Relaxed structures from a DFT study of the Σ5 (210)[001] symmetric tilt grain boundary in rock-salt TiC

They can include metastable forms and reference structures, such as a clean host or a free molecule. Learned potentials proposed many of the starting structures, and made any amorphous part.

One form of the boundary (TiC), relaxed in r2SCAN:
{"group": "C222_1", "cell": {"a": 4.328, "b": 9.677, "c": 25.317}, "sites": [["C", "4b", 0, 0.4629, 0.25], ["C", "8c", 0.0453, 0.1502, 0.6739], ["C", "8c", 0.049, 0.2495, 0.4037], ["C", "8c", 0.0494, 0.0495, 0.558], ["C", "8c", 0.0497, 0.3501, 0.5191], ["C", "8c", 0.0498, 0.4509, 0.6333], ["C", "8c", 0.0652, 0.1621, 0.2767], ["Ti", "4b", 0, 0.0513, 0.75], ["Ti", "8c", 0.0474, 0.3527, 0.3279], ["Ti", "8c", 0.0499, 0.2492, 0.5943], ["Ti", "8c", 0.0502, 0.1505, 0.4808], ["Ti", "8c", 0.0503, 0.4486, 0.4438], ["Ti", "8c", 0.0506, 0.0467, 0.3688], ["Ti", "8c", 0.0691, 0.352, 0.7021]]}

One form of the boundary (52 C and 52 Ti atoms), relaxed in r2SCAN:
104
Lattice="6.4914 4.8384 0 -2.1638 4.8384 0 0 0 25.962" pbc="T T T"
Ti 1.138 3.845 0.049
C -1.03 3.848 0.055
C 3.303 3.856 0.064
Ti 3.301 8.687 0.053
C 1.134 1.908 1.011
Ti 1.14 6.748 0.997
Ti 5.463 6.742 0.993
C 3.301 6.754 1.034
Ti -1.043 4.82 1.918
Ti 3.318 4.822 1.94
C 1.137 4.829 1.998
C 5.464 4.828 2.019
Ti 1.168 2.85 2.926
C -1.037 2.867 2.939
C 3.307 2.857 2.954
Ti 3.264 7.696 2.952
Ti 1.124 5.739 3.806
Ti 5.482 5.778 3.898
C 3.299 5.786 4.032
C 1.146 0.953 4.064
Ti -1.036 3.804 4.645
Ti 3.314 3.899 4.745
C 1.106 3.831 4.785
C 3.319 8.703 5.035
Ti 3.38 6.748 5.983
Ti 0.914 2.018 6.056
C 1.625 4.132 6.053
C 5.409 6.991 6.068
C 4.902 4.01 6.335
C 0.998 3.898 7.308
Ti -1.111 3.866 7.403
Ti 3.177 3.964 7.445
C 1.021 0.981 8.027
C 3.185 5.878 8.111
Ti 5.346 5.892 8.17
Ti 1.033 5.798 8.313
C -1.149 2.909 9.126
Ti 1.062 2.9 9.19
C 3.21 2.895 9.183
Ti 3.174 7.698 9.268
C 1.024 4.863 10.115
C 5.355 4.86 10.072
Ti -1.165 4.862 10.166
Ti 3.218 4.854 10.193
C 1.022 1.946 11.092
Ti 1.012 6.777 11.138
C 3.195 6.796 11.089
Ti 5.367 6.78 11.118
C -1.136 3.89 12.048
Ti 1.024 3.883 12.071
C 3.189 3.893 12.06
Ti 3.194 8.729 12.071
Ti 1.026 0.989 13.034
C 1.024 5.82 13.045
Ti 3.189 5.832 13.03
C 5.357 5.828 13.036
Ti -1.135 2.935 13.974
C 1.026 2.923 14.015
Ti 3.188 2.928 13.978
C 3.194 7.769 13.992
Ti 1.009 4.855 14.921
Ti 5.371 4.857 14.899
C -1.137 4.849 15
C 3.19 4.847 14.979
Ti 1.064 1.98 15.933
C 1.021 6.82 15.935
Ti 3.159 6.827 15.907
C 5.365 6.809 15.92
Ti 3.204 3.938 16.787
Ti -1.154 3.899 16.879
C 1.029 3.891 17.013
C 3.182 8.724 17.045
Ti 5.364 5.873 17.626
Ti 1.014 5.777 17.726
C 3.222 5.845 17.766
C 1.009 0.973 18.016
C -1.082 2.686 19.049
Ti 0.948 2.928 18.964
C 2.702 5.544 19.034
Ti 3.413 7.659 19.037
C -0.574 5.666 19.316
C 3.33 5.779 20.289
Ti 1.151 5.713 20.426
Ti 5.439 5.811 20.384
C 3.307 8.696 21.008
C 1.143 3.798 21.092
Ti -1.018 3.785 21.151
Ti 3.294 3.879 21.294
C 5.476 6.767 22.107
Ti 1.153 1.979 22.249
C 1.117 6.782 22.164
Ti 3.266 6.777 22.171
C -1.028 4.817 23.053
C 3.303 4.814 23.096
Ti 5.492 4.814 23.147
Ti 1.11 4.823 23.174
Ti -1.04 2.896 24.099
C 1.132 2.881 24.07
Ti 3.316 2.899 24.119
C 3.305 7.73 24.073
C 1.138 5.784 25.041
C 5.464 5.787 25.029
Ti 1.133 0.948 25.052
Ti 3.303 5.794 25.052

The cleaved cell (26 C and 26 Ti atoms), relaxed in r2SCAN:
52
Lattice="4.3276 0 0 -2.1638 4.8384 0 0 0 38.3167" pbc="T T F"
C 0.225 1.602 7.066
Ti 2.388 1.597 7.142
C 2.389 3.344 8.005
Ti 0.224 3.326 8.107
Ti 0.225 0.472 8.876
C 2.388 0.487 8.863
C 0.224 2.432 9.941
Ti 2.388 2.429 9.976
C -1.94 4.358 10.887
Ti 0.225 4.358 10.91
Ti 0.224 1.444 11.845
C 2.39 1.45 11.85
C 0.223 3.393 12.83
Ti 2.389 3.393 12.829
C 0.223 0.482 13.817
Ti 2.39 0.497 13.777
Ti 0.223 2.413 14.727
C 2.385 2.425 14.782
Ti -1.935 4.389 15.676
C 0.226 4.368 15.718
Ti 2.379 1.431 16.711
C 0.206 1.459 16.749
Ti 0.309 3.411 17.463
C 2.454 3.278 17.994
C 2.175 0.363 18.676
Ti 0.01 0.496 18.675
C 1.892 3.273 19.351
Ti -0.288 3.41 19.885
Ti 1.969 1.428 20.642
C -0.185 1.458 20.604
C -0.206 4.364 21.63
Ti 1.956 4.388 21.679
Ti -0.203 2.413 22.616
C 1.963 2.426 22.565
C -0.203 0.478 23.54
Ti 1.958 0.495 23.587
C -0.203 3.388 24.519
Ti 1.958 3.381 24.522
Ti -0.204 1.46 25.493
C 1.958 1.454 25.488
Ti -0.206 4.343 26.465
C 1.96 4.351 26.467
C -0.205 2.419 27.432
Ti 1.958 2.42 27.411
Ti -0.205 0.489 28.34
C 1.959 0.495 28.378
Ti -0.205 3.371 29.442
C 1.959 3.385 29.456
Ti 1.959 1.386 30.212
C -0.205 1.404 30.313
Ti 1.958 4.496 31.176
C -0.204 4.499 31.251
